Relaxed structures: R-3 NaBiO3(0001) on P-3m1 CaMg2N2(0001)

3 cells of NaBiO3(0001) on 7 of CaMg2N2(0001), with [1-100] along [5-4-10]; the film is strained by −3.5% and −3.5% in the plane and +2.7% along its normal. The learned potential PET-MAD placed the film on the substrate, for up to three pairs of terminations. DFT then relaxed up to 6 Å on each side of the interface, with the rest of the substrate held and the rest of the film rigid, and the same atoms of each slab alone.

The interface (24 Bi, 21 Ca, 42 Mg, 42 N, 24 Na and 72 O atoms), relaxed in r2SCAN+rVV10:
225
Lattice="-1.7616 9.1534 0 -7.0463 -6.1023 0 0 0 51.2" pbc="T T F"
Mg -7.046 -2.032 6.518
Mg -3.523 -2.032 6.518
Mg -5.285 1.019 6.518
Mg -1.761 1.019 6.518
Mg -7.046 4.07 6.518
Mg -3.523 4.07 6.518
Mg -1.761 7.121 6.518
N -7.046 -4.067 7.109
N -5.284 -1.016 7.109
N -1.761 -1.016 7.109
N -7.046 2.035 7.109
N -3.522 2.035 7.109
N -5.284 5.086 7.109
N -1.761 5.086 7.109
Ca -5.278 -3.047 8.711
Ca -7.04 0.004 8.711
Ca -3.516 0.004 8.711
Ca -8.801 3.055 8.711
Ca -5.278 3.055 8.711
Ca -1.755 3.055 8.711
Ca -3.516 6.106 8.711
N -7.045 -2.035 10.337
N -3.522 -2.034 10.337
N -5.284 1.017 10.337
N -1.761 1.017 10.337
N -7.045 4.068 10.337
N -3.522 4.068 10.337
N -1.761 7.119 10.337
Mg -7.046 -4.068 10.882
Mg -5.284 -1.017 10.882
Mg -1.761 -1.017 10.882
Mg -7.046 2.034 10.882
Mg -3.522 2.034 10.882
Mg -5.284 5.085 10.882
Mg -1.761 5.085 10.882
Mg -7.046 -2.034 12.571
Mg -3.523 -2.034 12.571
Mg -5.285 1.017 12.571
Mg -1.762 1.017 12.571
Mg -7.046 4.068 12.571
Mg -3.523 4.068 12.571
Mg -1.762 7.119 12.571
N -7.046 -4.068 13.13
N -5.285 -1.017 13.13
N -1.762 -1.017 13.13
N -7.046 2.034 13.13
N -3.523 2.034 13.13
N -5.285 5.085 13.13
N -1.762 5.085 13.13
Ca -5.285 -3.051 14.746
Ca -7.046 0 14.746
Ca -3.523 0 14.746
Ca 0 0 14.746
Ca -5.285 3.051 14.746
Ca -1.762 3.051 14.746
Ca -3.523 6.102 14.746
N -7.046 -2.034 16.363
N -3.523 -2.034 16.363
N -5.285 1.017 16.363
N -1.762 1.017 16.363
N -7.046 4.068 16.363
N -3.523 4.068 16.363
N -1.762 7.119 16.363
Mg -7.046 -4.068 16.921
Mg -5.285 -1.017 16.921
Mg -1.762 -1.017 16.921
Mg -7.046 2.034 16.921
Mg -3.523 2.034 16.921
Mg -5.285 5.085 16.921
Mg -1.762 5.085 16.921
Mg -7.047 -2.033 18.641
Mg -3.519 -2.031 18.659
Mg -5.263 1.012 18.654
Mg -1.763 1.012 18.659
Mg -7.062 4.051 18.654
Mg -3.532 4.09 18.654
Mg -1.766 7.122 18.659
N -7.051 -4.067 19.131
N -5.285 -1.02 19.131
N -7.039 2.022 19.14
N -3.518 2.049 19.139
N -5.302 5.085 19.14
N -1.762 5.088 19.13
N -1.763 -1.016 19.161
Ca -5.298 -3.081 20.815
Ca -7.016 0.009 20.818
Ca -5.287 3.052 20.846
Ca -1.785 3.078 20.814
Ca -3.48 -0.021 20.931
Ca -0.046 -0.027 20.931
Ca -3.529 6.155 20.93
N -7.051 -2.033 22.174
N -3.591 -2.076 22.288
N -5.25 0.998 22.256
N -1.769 1.097 22.29
N -7.086 4.048 22.257
N -3.527 4.113 22.256
N -1.703 7.09 22.294
Mg -7.088 -3.991 23.13
Mg -5.335 -1.09 23.129
Mg -1.68 5.081 23.131
Mg -7 2.03 23.209
Mg -3.545 2.077 23.207
Mg -5.314 5.048 23.209
Mg -1.756 -1.023 23.726
O -5.402 -1.762 25.021
O -6.201 1.562 25.005
O -0.589 2.505 25.022
O -3.539 3.004 25.002
O -6.122 4.588 25.003
O -1.062 5.359 25.023
O -2.693 0.219 25.163
O -4.133 6.707 25.16
O -1.987 8.323 25.167
Na -6.347 -5.133 25.985
Na -4.715 0.122 25.983
Na -3.035 5.01 25.985
Bi -4.062 -2.946 26.209
Bi -7.751 1.009 26.212
Bi -2.285 1.936 26.209
Bi -7.049 -2.034 26.342
Bi -5.286 3.052 26.698
Bi -1.764 -1.018 27.042
O -5.823 -3.368 27.345
O -6.506 -0.306 27.346
O -1.77 3.672 27.346
O -3.899 -1.427 27.567
O -1.054 1.034 27.569
O -3.827 1.621 27.607
O -7.253 2.502 27.609
O -4.778 5.033 27.607
O -2.101 6.495 27.571
Na -6.371 -5.005 28.91
Na -4.814 0.04 28.91
Na -2.915 4.968 28.911
Na -4.098 -3.001 29.445
Na -7.684 1.007 29.446
Na -2.315 1.999 29.444
O -7.417 -3.792 30.663
O -5.339 -1.473 30.664
O -3.102 0.184 30.661
O -5.655 1.293 30.663
O -3.578 3.612 30.664
O -6.625 4.253 30.661
O -1.341 5.269 30.661
O -3.894 6.378 30.663
O -1.816 8.697 30.664
Bi -7.048 -2.032 31.679
Bi -1.764 -1.015 31.679
Bi -5.287 3.053 31.679
Bi -6.46 -5.084 32.068
Bi -4.698 0.001 32.068
Bi -2.936 5.086 32.068
O -6.091 -3.324 33.084
O -3.36 -1.2 33.084
O -6.409 -0.556 33.081
O -1.124 0.461 33.081
O -4.329 1.761 33.084
O -6.883 2.868 33.084
O -1.598 3.885 33.084
O -4.647 4.529 33.081
O -2.567 6.847 33.084
Na -4.112 -3.05 34.186
Na -7.635 1.018 34.186
Na -2.35 2.035 34.186
Na -7.048 -2.032 34.911
Na -1.763 -1.015 34.911
Na -5.286 3.053 34.911
O -5.068 -1.758 36.013
O -2.99 0.561 36.014
O -6.038 1.201 36.012
O -0.753 2.218 36.012
O -8.591 2.31 36.013
O -3.307 3.327 36.013
O -6.513 4.629 36.014
O -1.229 5.646 36.014
O -4.277 6.287 36.012
Bi -6.461 -5.084 37.029
Bi -4.7 0.002 37.029
Bi -2.938 5.087 37.029
Bi -4.111 -3.05 37.418
Bi -7.634 1.018 37.418
Bi -2.349 2.035 37.418
O -5.821 -3.607 38.432
O -3.742 -1.29 38.434
O -6.296 -0.183 38.434
O -1.011 0.834 38.434
O -4.06 1.478 38.432
O -7.265 2.779 38.434
O -1.98 3.796 38.434
O -4.534 4.902 38.434
O -2.298 6.563 38.432
Na -7.048 -2.033 39.536
Na -1.763 -1.016 39.536
Na -5.286 3.052 39.536
Na -6.461 -5.083 40.269
Na -4.699 0.002 40.269
Na -2.938 5.088 40.269
O -5.401 -1.864 41.393
O -8.013 -0.691 41.395
O -2.729 0.326 41.395
O -5.96 1.544 41.396
O -0.675 2.561 41.396
O -3.64 3.221 41.393
O -6.252 4.395 41.395
O -4.198 6.629 41.396
O -1.878 8.307 41.393
Bi -4.11 -3.048 42.521
Bi -7.633 1.02 42.521
Bi -2.349 2.037 42.521
Bi -7.045 -2.032 42.699
Bi -1.76 -1.015 42.699
Bi -5.284 3.053 42.699
O -5.76 -3.2 43.819
O -3.412 -1.543 43.818
O -6.677 -0.337 43.821
O -1.393 0.68 43.821
O -3.999 1.885 43.819
O -6.935 2.525 43.818
O -1.65 3.542 43.818
O -4.916 4.748 43.821
O -2.237 6.97 43.819
Na -6.46 -5.084 44.714
Na -4.698 0.001 44.714
Na -2.936 5.086 44.714

The strained slab of R-3 NaBiO3(0001) alone (24 Bi, 24 Na and 72 O atoms), relaxed in r2SCAN+rVV10:
120
Lattice="-1.7616 9.1534 0 -7.0463 -6.1023 0 0 0 33.6" pbc="T T F"
Na -6.458 -5.096 6.644
Na -4.697 -0.011 6.644
Na -2.935 5.074 6.644
O -5.395 -1.899 7.517
O -7.998 -0.689 7.517
O -2.714 0.327 7.518
O -5.982 1.537 7.518
O -0.698 2.554 7.517
O -3.634 3.187 7.518
O -6.236 4.396 7.518
O -4.22 6.622 7.518
O -1.872 8.272 7.518
Bi -4.11 -3.063 8.636
Bi -7.633 1.006 8.636
Bi -2.348 2.023 8.636
Bi -7.046 -2.045 8.815
Bi -1.761 -1.028 8.816
Bi -5.284 3.04 8.816
O -5.758 -3.231 9.938
O -3.432 -1.55 9.938
O -6.663 -0.337 9.938
O -1.378 0.68 9.938
O -3.996 1.855 9.939
O -6.955 2.518 9.938
O -1.671 3.535 9.938
O -4.901 4.748 9.939
O -2.235 6.939 9.938
Na -6.459 -5.095 11.07
Na -4.698 -0.011 11.071
Na -2.937 5.073 11.071
Na -4.112 -3.06 11.809
Na -7.635 1.008 11.809
Na -2.35 2.025 11.809
O -7.417 -3.804 12.914
O -5.339 -1.485 12.915
O -3.103 0.173 12.913
O -5.656 1.282 12.914
O -3.578 3.601 12.915
O -6.626 4.241 12.913
O -1.341 5.258 12.913
O -3.894 6.367 12.914
O -1.816 8.686 12.915
Bi -7.049 -2.044 13.93
Bi -1.764 -1.027 13.93
Bi -5.287 3.041 13.93
Bi -6.46 -5.095 14.319
Bi -4.698 -0.01 14.319
Bi -2.937 5.075 14.319
O -6.091 -3.335 15.335
O -3.36 -1.212 15.335
O -6.409 -0.568 15.333
O -1.124 0.449 15.333
O -4.329 1.75 15.335
O -6.883 2.857 15.335
O -1.598 3.873 15.335
O -4.647 4.518 15.333
O -2.568 6.835 15.335
Na -4.112 -3.062 16.437
Na -7.635 1.007 16.437
Na -2.351 2.024 16.437
Na -7.048 -2.043 17.162
Na -1.763 -1.026 17.162
Na -5.286 3.042 17.162
O -5.069 -1.77 18.264
O -2.991 0.549 18.265
O -6.039 1.19 18.263
O -0.754 2.207 18.263
O -8.592 2.299 18.264
O -3.307 3.316 18.264
O -6.514 4.618 18.265
O -1.229 5.635 18.265
O -4.277 6.275 18.263
Bi -6.461 -5.095 19.281
Bi -4.7 -0.01 19.281
Bi -2.938 5.075 19.281
Bi -4.111 -3.061 19.669
Bi -7.634 1.007 19.669
Bi -2.349 2.024 19.669
O -5.822 -3.619 20.683
O -3.742 -1.301 20.685
O -6.296 -0.195 20.685
O -1.011 0.822 20.685
O -4.06 1.466 20.683
O -7.265 2.767 20.685
O -1.981 3.784 20.685
O -4.534 4.891 20.685
O -2.299 6.552 20.683
Na -7.048 -2.044 21.788
Na -1.764 -1.027 21.788
Na -5.287 3.041 21.788
Na -6.461 -5.094 22.52
Na -4.7 -0.009 22.52
Na -2.938 5.076 22.52
O -5.402 -1.875 23.644
O -8.014 -0.702 23.646
O -2.729 0.315 23.646
O -5.96 1.533 23.647
O -0.675 2.55 23.647
O -3.64 3.21 23.644
O -6.252 4.383 23.646
O -4.199 6.618 23.647
O -1.879 8.295 23.644
Bi -4.11 -3.06 24.773
Bi -7.634 1.009 24.773
Bi -2.349 2.026 24.773
Bi -7.045 -2.043 24.95
Bi -1.761 -1.026 24.95
Bi -5.284 3.042 24.95
O -5.76 -3.212 26.07
O -3.412 -1.555 26.069
O -6.678 -0.348 26.073
O -1.393 0.669 26.073
O -3.999 1.873 26.07
O -6.936 2.514 26.069
O -1.651 3.531 26.069
O -4.916 4.737 26.073
O -2.237 6.959 26.07
Na -6.46 -5.096 26.966
Na -4.698 -0.01 26.966
Na -2.937 5.075 26.966
